Relaxed structures from a DFT study of these cases:
- tricarbonyl(cycloheptatriene)molybdenum adsorbed on a full inhibitor layer of bis(dimethylamino)dimethylsilane (bound by SiMe2(NMe2)2 + H* → SiC4H12N* + C2H7N; 2.1 per nm²) on amorphous SiO2 with 4.1 OH per nm²
- the reaction [C4H12NSi]* + Mo(cht)(CO)3 → [C4H12NSi]Mo(cht)(CO)2* + CO (Mo(cht)(CO)3 = tricarbonyl(cycloheptatriene)molybdenum) at a full inhibitor layer of bis(dimethylamino)dimethylsilane (bound by SiMe2(NMe2)2 + H* → SiC4H12N* + C2H7N; 2.1 per nm²) on amorphous SiO2 with 4.1 OH per nm²
- the reaction O-H* + Mo(cht)(CO)3 → O-Mo(CO)3(cht·H)* (Mo(cht)(CO)3 = tricarbonyl(cycloheptatriene)molybdenum) at a full inhibitor layer of bis(dimethylamino)dimethylsilane (bound by SiMe2(NMe2)2 + H* → SiC4H12N* + C2H7N; 2.1 per nm²) on amorphous SiO2 with 4.1 OH per nm²
- the reaction Mo(cht)(CO)3 → Mo(cht)(CO)2* + CO (Mo(cht)(CO)3 = tricarbonyl(cycloheptatriene)molybdenum) at a full inhibitor layer of bis(dimethylamino)dimethylsilane (bound by SiMe2(NMe2)2 + H* → SiC4H12N* + C2H7N; 2.1 per nm²) on amorphous SiO2 with 4.1 OH per nm²
- tricarbonyl(cycloheptatriene)molybdenum adsorbed on a full inhibitor layer of bis(dimethylamino)dimethylsilane (bound by SiMe2(NMe2)2 + H* → SiC4H12N* + C2H7N; 2.1 per nm²), less one molecule per cell, on amorphous SiO2 with 4.1 OH per nm²
- the reaction O-H* + Mo(cht)(CO)3 → O-Mo(CO)3(cht·H)* (Mo(cht)(CO)3 = tricarbonyl(cycloheptatriene)molybdenum) at a full inhibitor layer of bis(dimethylamino)dimethylsilane (bound by SiMe2(NMe2)2 + H* → SiC4H12N* + C2H7N; 2.1 per nm²), less one molecule per cell, on amorphous SiO2 with 4.1 OH per nm²
- the reaction Mo(cht)(CO)3 → Mo(cht)(CO)2* + CO (Mo(cht)(CO)3 = tricarbonyl(cycloheptatriene)molybdenum) at a full inhibitor layer of bis(dimethylamino)dimethylsilane (bound by SiMe2(NMe2)2 + H* → SiC4H12N* + C2H7N; 2.1 per nm²), less one molecule per cell, on amorphous SiO2 with 4.1 OH per nm²
- the reaction [C4H12NSi]* + Mo(cht)(CO)3 → [C4H12NSi]Mo(cht)(CO)2* + CO (Mo(cht)(CO)3 = tricarbonyl(cycloheptatriene)molybdenum) at a full inhibitor layer of bis(dimethylamino)dimethylsilane (bound by SiMe2(NMe2)2 + H* → SiC4H12N* + C2H7N; 2.1 per nm²), less one molecule per cell, on amorphous SiO2 with 4.1 OH per nm²

They can include metastable forms and reference structures, such as a clean host or a free molecule. Learned potentials proposed many of the starting structures, and made any amorphous part.

A slab (C18H42MoN2O63Si31), relaxed in r2SCAN+rVV10 with the first 34 atoms held:
157
Lattice="12.0481 0 0 -0.1842 12.0409 0 0 0 30" pbc="T T F"
H 6.495 8.504 6
H 1.397 2.37 6.221
H 5.891 4.253 6.189
H 11.44 11.547 6.235
O 0.269 11.591 6.618
O 0.771 2.226 6.933
O 8.161 3.645 7.092
H 10.633 4.226 7.212
Si 6.606 3.958 7.436
Si 6.571 8.685 7.449
Si 0.771 0.764 7.654
O 7.192 10.182 7.744
H 2.94 4.14 7.884
Si 9.444 3.98 8.027
O 5.941 2.668 8.148
O 7.549 7.546 8.092
O 5.076 8.57 8.086
O 2.237 0.405 8.21
O 6.488 5.182 8.481
O 9.145 0.083 8.704
O 11.695 0.874 8.784
O 9.067 5.368 8.81
O 3.884 10.753 8.875
O 9.703 2.679 8.951
Si 7.654 6.183 8.968
Si 7.948 10.878 9.001
Si 3.326 0.06 9.346
Si 10.2 1.178 9.301
Si 4.285 9.267 9.312
O 8.806 9.659 9.647
O 2.968 8.441 9.835
O 6.863 11.426 10.101
O 5.329 9.28 10.562
O 2.308 11.819 10.685
Si 3.027 4.3 9.332
O 3.019 5.894 9.485
O 4.472 1.164 9.664
Si 5.369 2.512 9.663
O 4.396 3.748 9.991
O 1.82 3.585 10.145
O 7.317 6.462 10.518
Si 2.85 7.029 10.592
O 6.565 2.62 10.768
O 10.352 1.073 10.898
Si 9.19 9.485 11.224
O 1.412 6.794 11.309
O 11.75 3.266 11.527
O 10.648 10.072 11.519
O 4.13 7.051 11.602
Si 1.319 3.317 11.663
O 9.024 7.965 11.73
Si 7.085 11.48 11.712
O 9.076 3.15 11.818
Si 10.502 2.322 11.914
Si 4.984 8.408 11.924
O 7.958 0.849 12.037
Si 7.609 2.417 11.988
Si 7.674 7.09 11.958
Si 2.023 0.294 12.141
O 8.139 10.338 12.109
O 1.973 1.926 12.219
O 0.352 11.801 12.402
O 6.427 7.987 12.503
O 1.727 4.574 12.633
Si 1.193 6.115 12.777
Si 11.407 10.617 12.841
O 5.849 11.333 12.752
O 4.035 9.282 12.892
O 7.932 5.954 13.053
O 0.201 9.327 13.327
O 2.814 11.66 13.254
O 10.796 1.814 13.396
O 11.749 6.083 13.411
O 7.078 2.795 13.464
H 9.352 3.909 13.488
O 1.954 7.192 13.746
O 10.376 11.271 13.933
Si 3.38 10.305 13.952
O 9.367 4.238 14.397
Si 1.13 8.48 14.356
Si 5.973 11.328 14.407
Si 10.335 0.757 14.539
Si 8.604 5.666 14.5
H 8.019 10.426 14.543
O 8.769 1.086 14.797
Si 7.385 1.941 14.847
O 9.695 6.833 14.833
O 2.251 9.544 14.821
O 6.236 0.8 14.918
Si 11.276 6.509 14.939
O 7.137 10.343 14.919
H 6.131 7.989 14.979
O 4.555 10.749 14.996
H 1.638 3.26 15.255
H 4.797 6.909 15.404
O 0.079 7.832 15.405
H 3.893 1.358 15.56
H 1.729 0.417 15.75
H 2.418 4.791 15.686
O 7.535 5.556 15.691
C 5.588 7.543 15.814
O 11.231 0.892 15.852
H 7.295 3.84 16.036
O 11.516 5.346 16.001
O 7.205 2.873 16.136
C 1.902 3.914 16.09
H 11.331 1.775 16.341
H 5.13 8.358 16.374
C 3.592 1.102 16.571
C 2.328 0.429 16.653
H 2.616 3.384 16.721
Si 6.806 6.591 16.822
H 8.494 8.375 16.833
H 9.619 3.922 16.872
Si 0.399 4.457 17.016
H 5.46 1.775 17.253
H 4.115 5.752 17.265
Mo 3.761 10.935 17.408
N 11.453 3.068 17.454
C 8.194 7.596 17.538
O 2.742 8.024 17.48
C 3.143 9.122 17.474
H 0.684 11.225 17.528
C 4.517 1.344 17.56
C 10.04 3.371 17.709
H 4.639 4.109 17.705
H 9.077 6.983 17.738
C 1.621 11.734 17.731
H 9.477 2.442 17.815
C 7.949 0.145 17.886
C 4.698 5.172 17.979
N 6.069 5.639 18.027
H 1.294 6.389 18.251
C 5.295 10.167 18.351
H 1.034 2.171 18.459
C 0.787 5.461 18.523
H 7.885 8.084 18.463
C 12.011 2.322 18.591
H 9.905 3.953 18.632
H 11.544 1.335 18.653
H 6.917 3.879 18.848
O 8.303 0.219 18.954
C 4.214 1.265 19.034
C 6.85 4.96 19.041
H 4.222 5.294 18.961
O 6.113 9.707 19.035
C 2.24 11.443 18.98
H 7.865 5.359 19.078
H 11.922 5.722 19.065
H 1.439 4.917 19.21
H 3.511 2.057 19.335
C 3.499 11.931 19.388
H 11.84 2.843 19.542
H 5.136 1.439 19.591
H 1.762 10.676 19.578
H 6.401 5.099 20.032
H 3.889 11.495 20.302

A slab (C8H34N2O60Si31), relaxed in r2SCAN+rVV10 with the first 34 atoms held:
135
Lattice="12.0481 0 0 -0.1842 12.0409 0 0 0 27.5" pbc="T T F"
H 6.495 8.504 6
H 1.397 2.37 6.221
H 5.891 4.253 6.189
H 11.44 11.547 6.235
O 0.269 11.591 6.618
O 0.771 2.226 6.933
O 8.161 3.645 7.092
H 10.633 4.226 7.212
Si 6.606 3.958 7.436
Si 6.571 8.685 7.449
Si 0.771 0.764 7.654
O 7.192 10.182 7.743
H 2.94 4.14 7.884
Si 9.444 3.98 8.027
O 5.941 2.668 8.148
O 7.549 7.546 8.092
O 5.076 8.57 8.086
O 2.237 0.405 8.21
O 6.488 5.182 8.481
O 9.145 0.083 8.704
O 11.695 0.874 8.784
O 9.067 5.368 8.81
O 3.884 10.753 8.875
O 9.703 2.679 8.951
Si 7.654 6.183 8.968
Si 7.948 10.878 9
Si 3.326 0.06 9.347
Si 10.2 1.178 9.301
Si 4.285 9.267 9.312
O 8.806 9.659 9.647
O 2.968 8.441 9.835
O 6.863 11.426 10.101
O 5.329 9.28 10.562
O 2.308 11.819 10.685
Si 3.021 4.295 9.331
O 3.006 5.888 9.478
O 4.472 1.165 9.661
Si 5.367 2.513 9.664
O 4.393 3.749 9.991
O 1.816 3.576 10.143
O 7.323 6.448 10.528
Si 2.845 7.026 10.582
O 6.556 2.62 10.777
O 10.341 1.074 10.898
Si 9.185 9.484 11.223
O 1.398 6.807 11.286
O 11.737 3.259 11.525
O 10.657 10.03 11.523
O 4.126 7.037 11.591
Si 1.306 3.307 11.659
O 9.01 7.97 11.736
Si 7.088 11.493 11.705
O 9.064 3.163 11.825
Si 10.485 2.324 11.914
Si 4.969 8.402 11.921
O 7.972 0.856 12.036
Si 7.603 2.42 11.996
Si 7.668 7.088 11.969
Si 2 0.28 12.14
O 8.139 10.347 12.107
O 1.959 1.918 12.221
O 0.313 11.811 12.359
O 6.406 7.966 12.513
O 1.691 4.581 12.62
Si 1.159 6.125 12.744
O 5.832 11.373 12.714
Si 11.403 10.613 12.834
O 3.994 9.261 12.874
O 7.977 5.983 13.086
O 2.737 11.607 13.267
O 10.763 1.817 13.4
O 11.701 6.125 13.356
O 0.228 9.358 13.366
O 7.078 2.787 13.477
H 9.313 3.869 13.565
O 1.93 7.174 13.736
O 10.347 11.257 13.903
Si 3.368 10.28 13.97
Si 1.137 8.472 14.374
H 7.994 10.438 14.418
Si 5.938 11.35 14.371
Si 10.317 0.734 14.526
O 9.319 4.216 14.468
Si 8.583 5.66 14.552
O 8.756 1.059 14.819
O 6.212 0.805 14.937
Si 7.375 1.926 14.862
Si 11.316 6.453 14.931
O 2.285 9.484 14.892
O 7.138 10.384 14.856
O 4.558 10.744 14.941
H 1.605 2.881 14.99
O 9.724 6.744 14.99
H 6.002 8.278 15.235
H 2.611 4.301 15.289
H 4.76 7.023 15.314
O 0.09 7.792 15.416
O 7.432 5.579 15.671
O 11.248 0.839 15.817
C 2.009 3.527 15.772
O 11.73 5.223 15.866
C 5.457 7.619 15.912
H 7.313 3.813 16.035
O 7.235 2.853 16.16
H 11.396 1.722 16.275
H 2.687 2.926 16.383
H 4.871 8.247 16.585
Si 0.657 4.283 16.787
Si 6.599 6.486 16.824
H 9.846 3.957 17.044
H 9.03 8.812 17.037
H 7.319 9.255 17.007
H 5.015 4.635 17.158
N 11.681 2.992 17.391
C 8.078 8.731 17.583
C 10.319 3.338 17.805
C 5.678 5.21 17.809
H 1.905 6.171 17.751
N 7.699 7.347 17.805
H 9.724 2.426 17.909
H 1.291 1.878 18.081
H 9.665 6.601 18.085
C 1.333 5.335 18.162
H 6.33 4.491 18.309
C 0.28 2.141 18.397
H 11.765 1.211 18.508
H 8.2 9.246 18.543
H 5.067 5.7 18.57
C 8.685 6.626 18.585
H 10.302 3.87 18.766
H 1.999 4.769 18.816
H 8.37 5.595 18.755
H 0.531 5.755 18.774
H 0.335 2.631 19.378
H 8.825 7.1 19.565

A slab (C18H42MoN2O63Si31), relaxed in r2SCAN+rVV10 with the first 34 atoms held:
157
Lattice="12.0481 0 0 -0.1842 12.0409 0 0 0 30" pbc="T T F"
H 6.495 8.504 6
H 1.397 2.37 6.221
H 5.891 4.253 6.189
H 11.44 11.547 6.236
O 0.269 11.591 6.618
O 0.771 2.226 6.933
O 8.161 3.645 7.092
H 10.633 4.226 7.212
Si 6.606 3.958 7.436
Si 6.571 8.685 7.449
Si 0.771 0.764 7.654
O 7.192 10.182 7.744
H 2.94 4.14 7.884
Si 9.444 3.98 8.027
O 5.941 2.668 8.148
O 7.549 7.546 8.092
O 5.076 8.57 8.086
O 2.237 0.405 8.21
O 6.488 5.182 8.481
O 9.145 0.083 8.704
O 11.695 0.874 8.784
O 9.067 5.368 8.81
O 3.884 10.753 8.875
O 9.703 2.679 8.951
Si 7.654 6.183 8.968
Si 7.948 10.878 9.001
Si 3.326 0.06 9.346
Si 10.2 1.178 9.301
Si 4.285 9.267 9.312
O 8.806 9.659 9.647
O 2.968 8.441 9.835
O 6.863 11.426 10.101
O 5.329 9.28 10.562
O 2.308 11.819 10.685
Si 3.017 4.295 9.333
O 2.997 5.888 9.486
O 4.472 1.165 9.661
Si 5.365 2.515 9.663
O 4.391 3.751 9.989
O 1.814 3.57 10.144
O 7.334 6.436 10.533
Si 2.843 7.028 10.59
O 6.556 2.624 10.775
O 10.347 1.085 10.899
Si 9.193 9.48 11.223
O 1.404 6.802 11.31
O 11.739 3.274 11.539
O 10.665 10.022 11.528
O 4.132 7.038 11.592
Si 1.311 3.306 11.664
O 9.018 7.964 11.737
Si 7.095 11.493 11.704
O 9.062 3.168 11.84
Si 10.488 2.333 11.919
Si 4.967 8.409 11.917
O 7.977 0.857 12.025
Si 7.601 2.419 11.995
Si 7.669 7.092 11.968
Si 2.006 0.275 12.145
O 8.149 10.348 12.106
O 1.949 1.911 12.221
O 0.332 11.778 12.383
O 6.42 7.998 12.481
O 1.726 4.571 12.624
O 5.843 11.373 12.718
Si 1.184 6.112 12.771
O 3.991 9.273 12.859
Si 11.409 10.588 12.852
O 7.927 6.005 13.121
O 2.769 11.626 13.266
O 10.768 1.813 13.401
O 11.732 6.062 13.4
O 0.196 9.318 13.401
O 7.058 2.773 13.475
H 9.281 3.878 13.588
O 1.942 7.173 13.755
O 10.346 11.248 13.906
Si 3.37 10.283 13.966
Si 1.141 8.459 14.411
H 7.985 10.41 14.361
Si 5.941 11.34 14.373
Si 10.313 0.727 14.519
O 9.256 4.214 14.495
H 5.101 6.706 14.451
Si 8.561 5.678 14.575
O 8.745 1.047 14.79
O 7.154 10.383 14.849
Si 7.368 1.911 14.856
H 5.983 8.161 14.926
O 2.279 9.502 14.874
O 4.568 10.722 14.943
O 6.205 0.793 14.953
Si 11.32 6.42 14.96
O 9.731 6.747 14.957
H 1.528 2.911 15.117
C 5.327 7.371 15.291
O 0.101 7.749 15.442
H 2.505 4.342 15.471
H 4.393 7.812 15.627
O 11.212 0.846 15.828
O 7.467 5.63 15.76
C 1.912 3.542 15.923
O 11.64 5.205 15.946
H 7.421 3.768 16.086
O 7.236 2.822 16.167
H 11.316 1.731 16.319
H 4.993 4.233 16.327
H 2.592 2.941 16.53
Si 6.161 6.336 16.562
H 8.499 7.93 16.563
H 7.142 9.066 16.732
Si 0.519 4.255 16.913
C 11.703 10.276 16.915
H 9.708 3.918 17.042
C 5.132 4.925 17.162
O 2.835 7.836 17.313
C 7.767 8.352 17.259
N 11.52 2.931 17.425
H 4.151 5.273 17.485
O 10.849 10.185 17.646
C 10.153 3.289 17.811
H 9.544 2.386 17.897
N 6.928 7.29 17.874
H 5.578 4.354 17.977
C 3.78 7.965 17.998
H 8.324 8.875 18.032
H 8.647 6.048 18.114
H 1.531 6.171 18.076
H 1.099 1.797 18.154
C 1.057 5.238 18.386
C 0.087 2.076 18.45
H 6.629 10.965 18.532
H 11.553 1.155 18.553
H 4.283 11.095 18.603
C 7.807 6.432 18.704
H 10.12 3.817 18.775
H 1.773 4.693 19.007
H 0.198 5.496 19.013
H 7.242 5.596 19.117
Mo 5.215 8.218 19.229
C 6.145 10.409 19.326
H 0.129 2.57 19.429
C 4.744 10.493 19.38
H 8.204 7.018 19.534
H 8.032 9.569 19.816
C 4.628 6.478 19.905
H 2.806 9.812 19.925
C 7.005 9.623 20.163
C 3.852 9.758 20.208
O 4.194 5.51 20.38
C 4.227 8.816 21.181
C 6.709 8.854 21.258
H 3.407 8.24 21.596
H 7.517 8.253 21.66
C 5.446 8.94 22.068
H 5.423 9.87 22.654
H 5.436 8.118 22.785

A slab (C17H42MoN2O62Si31), relaxed in r2SCAN+rVV10 with the first 34 atoms held:
155
Lattice="12.0481 0 0 -0.1842 12.0409 0 0 0 30" pbc="T T F"
H 6.495 8.504 6
H 1.397 2.37 6.221
H 5.891 4.253 6.189
H 11.44 11.547 6.236
O 0.269 11.591 6.618
O 0.771 2.226 6.933
O 8.161 3.645 7.092
H 10.633 4.226 7.212
Si 6.606 3.958 7.436
Si 6.571 8.685 7.449
Si 0.771 0.764 7.654
O 7.192 10.182 7.744
H 2.94 4.14 7.884
Si 9.444 3.98 8.027
O 5.941 2.668 8.148
O 7.549 7.546 8.092
O 5.076 8.57 8.086
O 2.237 0.405 8.21
O 6.488 5.182 8.481
O 9.145 0.083 8.704
O 11.695 0.874 8.784
O 9.067 5.368 8.81
O 3.884 10.753 8.875
O 9.703 2.679 8.951
Si 7.654 6.183 8.968
Si 7.948 10.878 9.001
Si 3.326 0.06 9.346
Si 10.2 1.178 9.301
Si 4.285 9.267 9.312
O 8.806 9.659 9.647
O 2.968 8.441 9.835
O 6.863 11.426 10.101
O 5.329 9.28 10.562
O 2.308 11.819 10.685
Si 3.017 4.295 9.333
O 2.998 5.888 9.487
O 4.472 1.165 9.661
Si 5.366 2.514 9.664
O 4.391 3.75 9.99
O 1.813 3.571 10.143
O 7.33 6.439 10.532
Si 2.843 7.028 10.59
O 6.556 2.623 10.779
O 10.346 1.083 10.898
Si 9.193 9.479 11.221
O 1.403 6.806 11.309
O 11.739 3.27 11.538
O 10.667 10.019 11.516
O 4.13 7.039 11.593
Si 1.31 3.307 11.663
O 9.016 7.964 11.736
Si 7.095 11.491 11.704
O 9.064 3.165 11.841
Si 10.489 2.327 11.921
Si 4.966 8.41 11.919
O 7.978 0.855 12.027
Si 7.603 2.417 11.998
Si 7.667 7.093 11.967
Si 2.006 0.278 12.144
O 8.149 10.346 12.105
O 1.953 1.914 12.22
O 0.329 11.786 12.372
O 6.416 7.993 12.488
O 1.719 4.574 12.622
O 5.843 11.371 12.718
Si 1.181 6.115 12.769
Si 11.413 10.589 12.836
O 3.988 9.273 12.863
O 7.934 6.001 13.113
O 2.763 11.626 13.267
O 10.771 1.808 13.403
O 11.73 6.079 13.398
O 0.215 9.323 13.374
O 7.069 2.769 13.482
H 9.286 3.878 13.589
O 1.946 7.171 13.756
O 10.349 11.239 13.893
Si 3.368 10.286 13.968
Si 1.144 8.462 14.396
H 7.98 10.392 14.352
Si 5.944 11.336 14.374
Si 10.325 0.713 14.519
O 9.267 4.221 14.494
H 5.002 6.76 14.545
Si 8.565 5.681 14.57
O 8.76 1.04 14.8
O 7.153 10.372 14.846
Si 7.383 1.904 14.861
H 5.998 8.164 14.946
O 2.274 9.507 14.879
O 4.567 10.727 14.943
O 6.218 0.787 14.955
Si 11.32 6.441 14.96
O 9.728 6.756 14.96
H 1.549 2.948 15.062
H 2.53 4.375 15.422
C 5.325 7.415 15.362
O 0.096 7.777 15.433
O 7.461 5.633 15.743
O 11.241 0.814 15.818
H 4.443 7.91 15.759
C 1.939 3.573 15.87
O 11.654 5.226 15.943
H 7.425 3.766 16.081
O 7.252 2.818 16.171
H 11.363 1.697 16.297
H 5.009 4.244 16.334
H 2.622 2.965 16.467
H 8.452 8.011 16.509
Si 6.184 6.34 16.584
H 7.081 9.094 16.825
Si 0.555 4.271 16.884
H 9.742 3.876 17.014
C 5.15 4.929 17.174
C 7.761 8.377 17.274
N 11.577 2.937 17.405
H 4.172 5.28 17.5
O 2.936 7.96 17.488
C 10.204 3.27 17.79
H 9.615 2.354 17.892
N 6.994 7.263 17.894
H 5.592 4.351 17.986
H 8.755 6.058 17.974
H 1.606 6.18 18.025
H 8.355 8.882 18.033
H 1.186 1.853 18.142
C 3.886 7.999 18.176
C 1.122 5.256 18.345
C 0.162 2.096 18.431
H 11.66 1.156 18.523
C 7.944 6.395 18.629
H 10.16 3.811 18.747
H 6.801 10.877 18.865
H 1.834 4.705 18.964
H 0.273 5.533 18.978
H 7.425 5.526 19.035
H 4.465 11.048 19.053
H 0.181 2.587 19.412
Mo 5.357 8.109 19.389
H 8.377 6.95 19.461
C 6.34 10.264 19.63
C 4.944 10.371 19.753
C 4.743 6.338 19.952
H 8.222 9.336 19.95
H 3.015 9.684 20.321
O 4.293 5.353 20.375
C 7.215 9.388 20.353
C 4.07 9.588 20.554
C 6.947 8.533 21.391
C 4.465 8.56 21.427
H 7.753 7.877 21.7
H 3.651 7.965 21.829
C 5.725 8.584 22.264
H 5.724 7.707 22.913
H 5.751 9.464 22.922

A slab (C8H34N2O60Si31), relaxed in r2SCAN+rVV10 with the first 34 atoms held:
135
Lattice="12.0481 0 0 -0.1842 12.0409 0 0 0 27.5" pbc="T T F"
H 6.495 8.504 6
H 1.397 2.37 6.221
H 5.891 4.253 6.189
H 11.44 11.547 6.235
O 0.269 11.591 6.618
O 0.771 2.226 6.933
O 8.161 3.645 7.092
H 10.633 4.226 7.212
Si 6.606 3.958 7.436
Si 6.571 8.685 7.449
Si 0.771 0.764 7.654
O 7.192 10.182 7.743
H 2.94 4.14 7.884
Si 9.444 3.98 8.027
O 5.941 2.668 8.148
O 7.549 7.546 8.092
O 5.076 8.57 8.086
O 2.237 0.405 8.21
O 6.488 5.182 8.481
O 9.145 0.083 8.704
O 11.695 0.874 8.784
O 9.067 5.368 8.81
O 3.884 10.753 8.875
O 9.703 2.679 8.951
Si 7.654 6.183 8.968
Si 7.948 10.878 9
Si 3.326 0.06 9.347
Si 10.2 1.178 9.301
Si 4.285 9.267 9.312
O 8.806 9.659 9.647
O 2.968 8.441 9.835
O 6.863 11.426 10.101
O 5.329 9.28 10.562
O 2.308 11.819 10.685
Si 3.013 4.299 9.332
O 3.031 5.895 9.466
O 4.473 1.16 9.659
Si 5.363 2.512 9.663
O 4.378 3.738 9.993
O 1.796 3.615 10.16
O 7.315 6.459 10.521
Si 2.859 7.023 10.578
O 6.54 2.617 10.784
O 10.351 1.106 10.902
Si 9.186 9.476 11.216
O 1.419 6.792 11.285
O 10.663 10.034 11.463
O 11.732 3.277 11.576
O 4.137 7.036 11.593
Si 1.299 3.325 11.679
O 9.013 7.967 11.739
Si 7.096 11.492 11.706
O 9.039 3.171 11.793
Si 10.454 2.36 11.936
Si 4.98 8.401 11.921
O 7.972 0.855 12.031
Si 7.605 2.426 11.993
Si 7.678 7.069 11.968
Si 2.004 0.304 12.129
O 8.149 10.343 12.112
O 1.979 1.937 12.214
O 0.309 11.85 12.334
O 6.414 7.954 12.522
O 1.705 4.583 12.656
Si 1.168 6.126 12.748
O 5.849 11.344 12.726
Si 11.434 10.61 12.756
O 3.992 9.265 12.865
O 8.003 5.931 13.046
O 0.31 9.371 13.228
O 11.697 6.166 13.313
O 2.737 11.627 13.259
O 10.738 1.794 13.412
O 7.043 2.735 13.478
O 1.936 7.178 13.743
O 10.377 11.198 13.862
Si 3.358 10.29 13.951
H 5.036 4.583 14.287
Si 1.141 8.5 14.314
H 7.843 10.152 14.27
Si 5.931 11.302 14.381
Si 10.28 0.667 14.464
Si 8.517 5.768 14.58
O 8.733 0.984 14.791
Si 7.363 1.857 14.837
O 9.169 4.307 14.784
H 4.431 7.064 14.801
Si 11.289 6.54 14.87
O 9.706 6.848 14.875
O 2.262 9.517 14.874
O 7.12 10.331 14.881
O 4.534 10.733 14.945
O 6.184 0.761 14.958
H 4.43 3.089 15.01
C 4.522 4.17 15.157
H 3.512 4.596 15.2
O 0.029 7.915 15.332
H 8.743 3.799 15.499
O 7.31 6.056 15.588
H 5.374 8.29 15.655
O 11.161 0.825 15.817
O 11.782 5.363 15.829
C 4.821 7.356 15.779
O 7.381 2.824 16.122
H 11.484 0.024 16.232
H 6.598 3.483 16.226
N 5.289 4.446 16.382
H 3.966 7.563 16.426
Si 5.951 6.078 16.491
H 1.667 3.257 16.68
H 0.09 2.579 17.017
H 2.281 6.186 17.251
H 4.497 2.784 17.388
C 0.822 3.304 17.372
Si 0.14 5.023 17.402
C 4.637 3.856 17.555
H 8.936 4.518 17.673
H 3.654 4.296 17.757
H 1.065 7.299 17.848
H 10.108 3.215 17.896
C 1.422 6.271 17.922
H 9.61 6.864 18.226
C 9.749 4.154 18.318
C 6.388 6.437 18.255
H 6.906 7.398 18.302
H 1.173 2.993 18.359
H 5.264 3.98 18.437
N 10.822 5.126 18.435
H 7.05 5.683 18.686
H 1.772 6.097 18.942
C 10.332 6.403 18.919
H 5.497 6.511 18.883
H 11.153 7.103 19.07
H 9.315 3.939 19.302
H 9.824 6.273 19.882

A slab (C18H42MoN2O63Si31), relaxed in r2SCAN+rVV10 with the first 34 atoms held:
157
Lattice="12.0481 0 0 -0.1842 12.0409 0 0 0 30" pbc="T T F"
H 6.495 8.504 6
H 1.397 2.37 6.221
H 5.891 4.253 6.189
H 11.44 11.547 6.236
O 0.269 11.591 6.618
O 0.771 2.226 6.933
O 8.161 3.645 7.092
H 10.633 4.226 7.212
Si 6.606 3.958 7.436
Si 6.571 8.685 7.449
Si 0.771 0.764 7.654
O 7.192 10.182 7.744
H 2.94 4.14 7.884
Si 9.444 3.98 8.027
O 5.941 2.668 8.148
O 7.549 7.546 8.092
O 5.076 8.57 8.086
O 2.237 0.405 8.21
O 6.488 5.182 8.481
O 9.145 0.083 8.704
O 11.695 0.874 8.784
O 9.067 5.368 8.81
O 3.884 10.753 8.875
O 9.703 2.679 8.951
Si 7.654 6.183 8.968
Si 7.948 10.878 9.001
Si 3.326 0.06 9.346
Si 10.2 1.178 9.301
Si 4.285 9.267 9.312
O 8.806 9.659 9.647
O 2.968 8.441 9.835
O 6.863 11.426 10.101
O 5.329 9.28 10.562
O 2.308 11.819 10.685
Si 3.012 4.296 9.334
O 3.019 5.892 9.472
O 4.472 1.161 9.66
Si 5.365 2.512 9.664
O 4.38 3.74 9.993
O 1.799 3.607 10.165
O 7.307 6.465 10.517
Si 2.858 7.024 10.582
O 6.546 2.616 10.779
O 10.357 1.104 10.902
Si 9.191 9.477 11.214
O 1.423 6.792 11.303
O 10.669 10.033 11.466
O 11.741 3.271 11.595
O 4.141 7.035 11.59
Si 1.308 3.32 11.686
O 9.015 7.968 11.731
Si 7.098 11.491 11.706
O 9.048 3.167 11.799
Si 10.46 2.351 11.945
Si 4.981 8.402 11.921
O 7.975 0.853 12.031
Si 7.61 2.426 11.991
Si 7.676 7.076 11.959
Si 2.011 0.299 12.133
O 8.154 10.344 12.111
O 1.985 1.931 12.222
O 0.319 11.838 12.348
O 6.417 7.963 12.521
O 1.725 4.577 12.661
O 5.853 11.339 12.727
Si 1.187 6.119 12.766
Si 11.434 10.604 12.765
O 3.991 9.258 12.87
O 8.001 5.936 13.032
O 0.298 9.358 13.247
O 2.749 11.626 13.261
O 10.735 1.78 13.421
O 11.725 6.135 13.355
O 7.042 2.738 13.471
O 1.954 7.178 13.757
O 10.38 11.201 13.867
Si 3.366 10.289 13.955
H 5.196 4.84 14.175
Si 1.148 8.496 14.327
H 7.847 10.145 14.273
Si 5.936 11.304 14.384
Si 10.262 0.661 14.483
Si 8.493 5.84 14.578
H 4.472 3.33 14.743
O 8.724 1.007 14.809
Si 7.346 1.869 14.84
O 9.711 6.895 14.833
O 9.093 4.377 14.872
Si 11.283 6.546 14.892
O 2.263 9.523 14.877
O 7.133 10.347 14.886
O 4.542 10.727 14.947
O 6.175 0.765 14.953
C 4.62 4.387 14.984
H 3.635 4.87 15.023
H 4.355 7.32 15.156
O 0.053 7.898 15.354
H 8.542 3.842 15.486
O 7.279 6.241 15.539
O 11.071 0.788 15.882
O 11.666 5.375 15.906
H 11.795 0.18 16.042
H 5.406 8.426 16.039
O 7.336 2.866 16.1
H 1.876 3.424 16.064
C 4.843 7.493 16.119
H 6.537 3.556 16.161
N 5.339 4.515 16.262
H 0.362 2.605 16.419
Si 6.007 6.126 16.555
C 1.13 3.251 16.845
H 2.164 6.412 16.785
H 4.064 7.639 16.87
H 10.047 3.58 16.963
H 4.378 2.844 17.104
Si 0.384 4.882 17.289
C 4.582 3.888 17.356
H 3.628 4.384 17.539
H 9.708 5.989 17.505
H 1.619 2.74 17.672
C 1.594 6.223 17.701
C 10.28 3.512 18.029
H 1.109 7.16 17.975
H 10.822 2.588 18.214
H 5.161 3.905 18.278
C 6.582 6.198 18.314
N 11.094 4.679 18.472
C 10.232 5.884 18.462
H 2.289 5.953 18.493
H 7.196 7.09 18.463
H 9.339 3.487 18.578
H 7.18 5.324 18.579
H 10.831 6.778 18.641
H 5.74 6.252 19.009
H 9.49 5.811 19.257
O 2.732 3.493 19.818
C 1.641 3.827 20.1
H 8.825 3.803 20.513
H 10.076 1.813 20.695
Mo 11.946 4.375 20.652
C 0.72 6.148 20.708
O 1.249 7.168 20.875
C 9.625 3.834 21.247
C 5.547 4.005 21.224
C 10.431 2.65 21.286
H 9.1 5.824 21.636
H 0.086 1.505 21.795
C 9.778 5.024 21.913
C 11.655 2.466 21.954
O 4.917 4.181 22.14
C 0.369 3.423 22.674
H 1.382 3.123 22.92
C 0.005 4.764 22.882
C 10.636 5.235 23.129
H 0.783 5.387 23.309
H 10.662 6.302 23.354
H 10.199 4.738 24.006
